Relaxed point defects in RbGaO2 (Pbca)

Each is one defect in a periodic cell, named by the atoms that it adds and removes. Nearby atoms may have rearranged, and its site needn't be the most stable one. Unless it was free, the lattice is the bulk crystal's, which may come from another functional.

Mg in place of one Ga atom (Ga31MgO64Rb32, charge -1), relaxed in r2SCAN:
128
Lattice="11.2603 0 0 0 11.3143 0 0 0 16.2802" pbc="T T T"
O 2.345 2.392 0.294
O 7.969 2.396 0.309
O 0.465 8.023 0.273
O 6.111 8.027 0.289
Ga 4.009 2.72 1.039
Ga 9.637 2.721 1.044
Rb 1.384 5.456 1.047
Rb 6.994 5.456 1.038
Ga 4.449 8.369 1.026
Ga 10.061 8.361 1.012
Rb 1.413 11.138 1.01
Rb 7.072 11.13 1.033
O 4.652 1.105 1.677
O 10.259 1.099 1.683
O 3.819 6.75 1.666
O 9.402 6.753 1.653
O 4.632 9.531 2.44
O 10.193 9.523 2.43
O 3.862 3.876 2.465
O 9.503 3.883 2.466
Rb 1.726 8.383 2.998
Rb 7.349 8.361 3.036
Rb 1.108 2.67 3.065
Rb 6.727 2.705 3.07
Ga 4.177 5.6 3.072
Ga 9.808 5.613 3.057
Ga 4.272 11.242 3.053
Ga 9.89 11.236 3.061
O 2.516 0.15 3.546
O 8.146 0.209 3.599
O 5.924 5.874 3.605
O 0.275 5.984 3.566
O 5.337 0.229 4.534
O 10.98 0.167 4.514
O 3.092 5.947 4.512
O 8.731 5.896 4.533
Ga 1.342 5.6 5.049
Ga 6.995 5.593 5.087
Rb 4.522 8.376 5.128
Rb 10.178 8.371 5.123
Ga 1.477 11.208 5.073
Ga 7.078 11.252 5.085
Rb 3.855 2.7 5.173
Rb 9.598 2.684 5.153
O 1.033 3.914 5.612
O 1.781 9.462 5.635
O 6.683 3.878 5.698
O 7.39 9.531 5.683
O 1.854 1.031 6.415
O 7.463 1.109 6.453
O 0.974 6.758 6.458
O 6.598 6.767 6.454
Mg 1.182 2.71 7.107
Ga 6.821 2.719 7.129
Rb 9.856 5.421 7.111
Rb 4.158 5.452 7.109
Ga 1.621 8.362 7.1
Ga 7.252 8.373 7.109
Rb 4.247 11.145 7.122
Rb 9.915 11.144 7.105
O 8.917 8.027 7.835
O 5.168 2.373 7.864
O 10.719 2.35 7.891
O 3.282 8.036 7.86
O 6.109 8.933 8.444
O 0.472 8.951 8.425
O 2.381 3.268 8.508
O 7.923 3.282 8.489
Rb 1.397 0.25 9.118
Rb 1.417 5.798 9.138
Rb 7.004 0.203 9.17
Ga 9.607 2.915 9.185
Ga 4.018 2.962 9.197
Rb 7.09 5.848 9.151
Ga 4.44 8.607 9.174
Ga 10.068 8.607 9.155
O 3.81 10.224 9.828
O 9.422 10.213 9.825
O 10.239 4.547 9.851
O 4.713 4.57 9.852
O 4.585 7.46 10.611
O 10.205 7.452 10.589
O 3.95 1.803 10.651
O 9.426 1.786 10.653
Rb 1.097 2.949 11.114
Rb 1.712 8.614 11.117
Ga 4.197 0.069 11.211
Ga 9.799 0.067 11.205
Rb 6.734 2.961 11.172
Ga 4.275 5.735 11.202
Ga 9.886 5.734 11.201
Rb 7.351 8.6 11.151
O 2.526 5.438 11.731
O 0.29 11.099 11.731
O 8.144 5.457 11.755
O 5.931 11.052 11.762
O 5.321 5.469 12.707
O 10.962 5.463 12.682
O 3.11 11.087 12.681
O 8.746 11.06 12.697
Ga 1.366 0.068 13.203
Ga 7.005 0.057 13.225
Rb 9.553 2.968 13.245
Ga 1.451 5.731 13.202
Ga 7.071 5.733 13.226
Rb 10.17 8.601 13.248
Rb 3.912 2.966 13.253
Rb 4.532 8.611 13.253
O 1.051 1.786 13.822
O 6.686 1.777 13.835
O 1.785 7.448 13.809
O 7.407 7.45 13.823
O 1.815 4.566 14.592
O 7.453 4.558 14.599
O 0.988 10.216 14.588
O 6.61 10.22 14.615
Rb 9.827 0.201 15.25
Ga 1.191 2.948 15.246
Ga 1.625 8.599 15.239
Ga 7.256 8.604 15.247
Rb 4.192 0.194 15.251
Ga 6.822 2.943 15.254
Rb 4.234 5.846 15.258
Rb 9.878 5.838 15.25
O 5.152 3.275 15.979
O 10.784 3.268 15.982
O 3.286 8.935 15.987
O 8.927 8.943 15.959

Mg in place of one Ga atom (Ga31MgO64Rb32, charge +1), loosely relaxed in r2SCAN:
128
Lattice="11.2603 0 0 0 11.3143 0 0 0 16.2802" pbc="T T T"
O 6.106 8.007 0.246
O 2.387 2.359 0.287
O 8.001 2.411 0.299
O 0.437 8.002 0.254
Ga 4.038 2.715 1.028
Ga 9.658 2.743 1.045
Rb 1.4 5.467 1.027
Rb 6.98 5.476 1.027
Ga 4.468 8.367 1.005
Ga 10.053 8.39 1.013
Rb 1.402 11.128 0.966
Rb 7.123 11.129 1.032
O 3.832 6.75 1.637
O 4.703 1.122 1.697
O 10.278 1.128 1.697
O 9.35 6.81 1.673
O 3.886 3.883 2.438
O 9.501 3.927 2.442
O 4.714 9.527 2.412
O 10.233 9.562 2.426
Rb 1.754 8.4 2.92
Rb 1.147 2.648 2.952
Rb 6.741 2.724 2.989
Ga 4.189 5.605 3.033
Ga 9.804 5.653 3.034
Rb 7.347 8.376 3.033
Ga 4.305 11.218 3.023
Ga 9.935 11.264 3.076
O 2.54 0.095 3.5
O 0.262 6.077 3.538
O 8.197 0.261 3.631
O 5.924 5.881 3.609
O 5.354 0.203 4.525
O 11.03 0.257 4.537
O 3.093 5.931 4.472
O 8.753 5.861 4.548
Rb 3.952 2.667 5.012
Rb 9.501 2.757 4.982
Ga 1.339 5.628 4.975
Ga 1.525 11.157 5.024
Ga 7.01 5.613 5.071
Rb 10.2 8.346 5.09
Rb 4.53 8.373 5.063
Ga 7.093 11.249 5.068
O 0.989 3.908 5.459
O 1.753 9.416 5.608
O 6.683 3.891 5.698
O 7.442 9.555 5.713
O 1.981 0.972 6.38
O 7.457 1.104 6.467
O 1.041 6.681 6.477
O 6.615 6.771 6.453
Mg 1.104 2.581 6.733
Rb 4.177 5.514 6.998
Ga 6.844 2.717 7.079
Rb 9.864 5.463 7.108
Ga 1.638 8.322 7.084
Ga 7.265 8.375 7.115
Rb 4.313 11.064 7.101
Rb 9.896 11.097 7.067
O 5.098 2.432 7.781
O 3.309 8.048 7.846
O 8.919 8.026 7.869
O 10.88 2.454 8.067
O 0.486 8.894 8.411
O 7.933 3.203 8.489
O 6.125 8.918 8.464
O 0.951 2.956 8.619
Rb 1.406 0.15 9.125
Rb 7.068 0.163 9.165
Rb 1.389 5.764 9.156
Rb 7.047 5.861 9.163
Ga 4.454 8.588 9.179
Ga 10.087 8.612 9.169
Ga 4.367 2.901 9.333
Ga 9.555 3.003 9.341
O 4.448 4.632 9.716
O 9.498 10.265 9.791
O 10.187 4.627 9.857
O 3.831 10.208 9.851
O 3.823 1.787 10.596
O 4.606 7.436 10.614
O 10.227 7.495 10.63
O 9.451 1.812 10.71
Ga 4.201 0.038 11.23
Ga 9.838 0.064 11.227
Ga 4.22 5.751 11.23
Ga 9.879 5.793 11.247
Rb 1.697 8.597 11.158
Rb 7.369 8.639 11.168
Rb 1.073 2.937 11.355
Rb 6.835 2.963 11.354
O 2.487 5.441 11.731
O 8.134 5.477 11.737
O 0.332 11.134 11.729
O 5.957 11.191 11.724
O 5.346 5.321 12.611
O 10.949 5.48 12.717
O 8.751 11.034 12.678
O 3.136 11.165 12.708
Ga 1.372 0.054 13.236
Ga 7.023 0.063 13.23
Ga 1.444 5.726 13.237
Ga 7.059 5.737 13.209
Rb 3.923 2.902 13.332
Rb 4.515 8.633 13.278
Rb 10.169 8.595 13.298
Rb 9.588 2.987 13.368
O 1.85 7.419 13.836
O 7.333 7.46 13.783
O 0.998 1.73 13.907
O 6.741 1.776 13.853
O 1.849 4.516 14.564
O 7.446 4.565 14.575
O 0.981 10.162 14.561
O 6.597 10.215 14.585
Rb 4.263 5.838 15.224
Ga 7.251 8.604 15.227
Rb 4.222 0.174 15.305
Rb 9.837 0.195 15.256
Ga 1.208 2.934 15.282
Ga 6.839 2.954 15.264
Rb 9.847 5.854 15.295
Ga 1.63 8.573 15.253
O 8.915 8.949 15.949
O 5.169 3.275 15.969
O 10.828 3.32 16.027
O 3.266 8.958 16.018

Mg in place of one Ga atom (Ga31MgO64Rb32, atomic moments summing to 0.8 μB), relaxed in r2SCAN:
128
Lattice="11.2603 0 0 0 11.3143 0 0 0 16.2802" pbc="T T T"
O 2.343 2.394 0.303
O 7.973 2.4 0.315
O 0.465 8.026 0.278
O 6.102 8.027 0.287
Ga 4.01 2.724 1.035
Ga 9.644 2.72 1.038
Rb 1.382 5.46 1.03
Rb 7.003 5.469 1.02
Ga 4.444 8.374 1.021
Ga 10.064 8.367 1.018
Rb 1.42 11.14 0.988
Rb 7.073 11.134 1.026
O 4.651 1.11 1.681
O 10.274 1.103 1.686
O 3.808 6.76 1.673
O 9.413 6.757 1.668
O 4.622 9.53 2.445
O 10.206 9.526 2.441
O 3.857 3.878 2.465
O 9.524 3.873 2.47
Rb 1.11 2.682 3.03
Rb 6.736 2.712 3.027
Rb 1.724 8.382 2.978
Rb 7.344 8.364 3.018
Ga 4.278 11.243 3.046
Ga 4.185 5.599 3.057
Ga 9.807 5.604 3.055
Ga 9.888 11.24 3.053
O 2.518 0.165 3.548
O 8.151 0.227 3.604
O 5.928 5.876 3.599
O 0.282 5.957 3.579
O 5.33 0.231 4.534
O 10.968 0.184 4.524
O 3.11 5.923 4.523
O 8.742 5.879 4.54
Ga 1.363 5.628 5.041
Ga 1.457 11.193 5.033
Rb 3.916 2.709 5.125
Rb 9.558 2.69 5.117
Ga 6.998 5.595 5.079
Rb 4.529 8.372 5.117
Rb 10.162 8.365 5.114
Ga 7.073 11.251 5.075
O 1.05 3.927 5.647
O 6.684 3.876 5.685
O 1.773 9.483 5.662
O 7.388 9.533 5.68
O 1.844 1.071 6.36
O 7.445 1.104 6.459
O 0.978 6.757 6.458
O 6.61 6.762 6.454
Mg 1.183 2.721 7.125
Ga 6.813 2.721 7.113
Rb 4.183 5.465 7.118
Rb 9.822 5.471 7.128
Ga 1.62 8.364 7.119
Ga 7.248 8.376 7.108
Rb 4.264 11.142 7.12
Rb 9.868 11.114 7.102
O 8.915 8.045 7.839
O 5.151 2.398 7.85
O 10.73 2.358 7.903
O 3.281 8.037 7.857
O 6.099 8.94 8.435
O 0.465 8.953 8.427
O 2.378 3.243 8.523
O 7.936 3.28 8.462
Rb 1.404 0.212 9.139
Rb 7.002 0.201 9.191
Ga 9.596 2.932 9.208
Ga 4.037 2.957 9.222
Rb 1.423 5.823 9.171
Rb 7.076 5.865 9.173
Ga 4.437 8.61 9.178
Ga 10.063 8.608 9.168
O 4.693 4.578 9.846
O 10.25 4.551 9.844
O 3.806 10.231 9.822
O 9.43 10.222 9.825
O 9.435 1.785 10.644
O 10.218 7.444 10.587
O 4.578 7.46 10.61
O 3.943 1.797 10.653
Ga 4.197 0.061 11.22
Ga 9.804 0.065 11.215
Rb 1.101 2.95 11.17
Rb 6.734 2.966 11.205
Ga 4.271 5.739 11.215
Ga 9.889 5.733 11.21
Rb 1.713 8.614 11.153
Rb 7.347 8.604 11.165
O 2.526 5.431 11.737
O 0.301 11.118 11.722
O 8.147 5.454 11.751
O 5.932 11.057 11.763
O 5.332 5.461 12.701
O 10.968 5.452 12.682
O 3.108 11.081 12.681
O 8.746 11.065 12.697
Ga 1.367 0.067 13.209
Ga 7.005 0.057 13.232
Ga 1.454 5.729 13.211
Ga 7.078 5.733 13.229
Rb 3.919 2.962 13.272
Rb 9.553 2.964 13.267
Rb 4.536 8.611 13.27
Rb 10.162 8.599 13.258
O 1.054 1.782 13.829
O 6.689 1.776 13.841
O 1.791 7.443 13.816
O 7.415 7.448 13.827
O 1.822 4.561 14.594
O 7.46 4.556 14.597
O 0.975 10.208 14.58
O 6.613 10.218 14.616
Rb 4.197 0.198 15.249
Ga 1.622 8.599 15.24
Rb 9.826 0.197 15.253
Ga 1.195 2.946 15.25
Ga 6.826 2.945 15.258
Rb 4.24 5.848 15.257
Rb 9.881 5.843 15.253
Ga 7.256 8.602 15.251
O 5.159 3.281 15.986
O 10.788 3.271 15.982
O 3.276 8.948 15.995
O 8.92 8.945 15.976

Mg in place of one Ga atom (Ga31MgO64Rb32, charge +2, atomic moments summing to 0.9 μB), loosely relaxed in r2SCAN:
128
Lattice="11.2603 0 0 0 11.3143 0 0 0 16.2802" pbc="T T T"
O 6.109 8.009 0.247
O 2.388 2.36 0.284
O 8.005 2.406 0.294
O 0.438 8.017 0.261
Ga 4.038 2.72 1.023
Ga 9.658 2.752 1.03
Rb 1.406 5.473 1.004
Rb 6.995 5.486 1.016
Ga 4.471 8.369 1
Ga 10.06 8.41 1.023
Rb 1.407 11.134 0.956
Rb 7.133 11.133 1.031
O 3.84 6.748 1.637
O 4.698 1.124 1.699
O 10.286 1.142 1.694
O 9.36 6.835 1.693
O 3.884 3.879 2.444
O 9.494 3.938 2.425
O 4.707 9.521 2.413
O 10.25 9.583 2.439
Rb 1.152 2.657 2.932
Rb 1.759 8.392 2.903
Rb 6.734 2.733 2.963
Ga 4.198 5.602 3.032
Ga 9.805 5.653 3.031
Rb 7.343 8.386 3.027
Ga 4.313 11.215 3.022
Ga 9.942 11.288 3.081
O 2.546 0.087 3.507
O 0.27 6.05 3.533
O 8.208 0.286 3.639
O 5.931 5.885 3.603
O 5.36 0.204 4.523
O 11.041 0.313 4.544
O 8.763 5.844 4.55
O 3.097 5.928 4.472
Rb 3.96 2.665 5.011
Rb 9.452 2.78 4.954
Ga 1.347 5.637 4.971
Ga 1.519 11.132 5.013
Ga 7.014 5.61 5.064
Rb 10.188 8.327 5.065
Rb 4.53 8.374 5.062
Ga 7.1 11.258 5.067
O 0.996 3.922 5.491
O 1.714 9.39 5.591
O 6.686 3.887 5.689
O 7.45 9.562 5.709
O 1.978 0.925 6.394
O 6.625 6.771 6.445
O 7.458 1.106 6.476
O 1.03 6.678 6.475
Mg 1.046 2.497 6.644
Rb 4.196 5.512 6.996
Rb 9.865 11.041 7.045
Ga 6.834 2.718 7.077
Rb 9.834 5.492 7.115
Ga 1.638 8.318 7.087
Ga 7.265 8.378 7.109
Rb 4.341 11.058 7.104
O 5.092 2.433 7.77
O 3.309 8.046 7.836
O 8.921 8.037 7.861
O 10.831 2.488 8.047
O 0.479 8.883 8.404
O 0.873 2.894 8.535
O 7.902 3.223 8.502
O 6.12 8.918 8.453
Rb 1.403 0.094 9.129
Rb 1.424 5.759 9.146
Rb 7.08 0.153 9.175
Rb 7.022 5.888 9.181
Ga 4.451 8.586 9.177
Ga 10.081 8.606 9.174
Ga 4.387 2.898 9.334
Ga 9.494 3.027 9.385
O 4.437 4.633 9.707
O 3.829 10.207 9.844
O 9.508 10.266 9.787
O 10.212 4.619 9.856
O 3.81 1.776 10.574
O 4.604 7.436 10.611
O 10.232 7.485 10.625
O 9.459 1.803 10.712
Ga 4.203 0.033 11.228
Ga 9.844 0.053 11.231
Ga 4.218 5.751 11.224
Rb 1.701 8.582 11.167
Rb 7.364 8.641 11.173
Rb 1.078 2.924 11.347
Ga 9.882 5.79 11.252
Rb 6.823 2.961 11.388
O 2.483 5.442 11.722
O 8.14 5.464 11.731
O 0.342 11.139 11.722
O 5.96 11.194 11.722
O 5.35 5.324 12.602
O 10.951 5.468 12.717
O 8.752 11.031 12.676
O 3.141 11.165 12.708
Ga 1.38 0.055 13.231
Ga 7.025 0.062 13.23
Ga 1.446 5.723 13.232
Ga 7.063 5.734 13.204
Rb 3.925 2.9 13.335
Rb 4.517 8.634 13.282
Rb 10.163 8.591 13.299
Rb 9.586 2.988 13.379
O 1.842 7.415 13.84
O 7.349 7.454 13.785
O 0.999 1.734 13.899
O 6.736 1.771 13.86
O 1.858 4.515 14.559
O 7.447 4.565 14.574
O 0.98 10.163 14.556
O 6.606 10.212 14.585
Rb 4.269 5.84 15.218
Ga 7.255 8.602 15.225
Rb 4.233 0.17 15.306
Rb 9.839 0.194 15.254
Ga 1.211 2.936 15.276
Ga 6.841 2.954 15.264
Rb 9.846 5.865 15.304
Ga 1.63 8.575 15.251
O 5.175 3.283 15.975
O 10.832 3.329 16.019
O 3.263 8.957 16.02
O 8.911 8.954 15.965
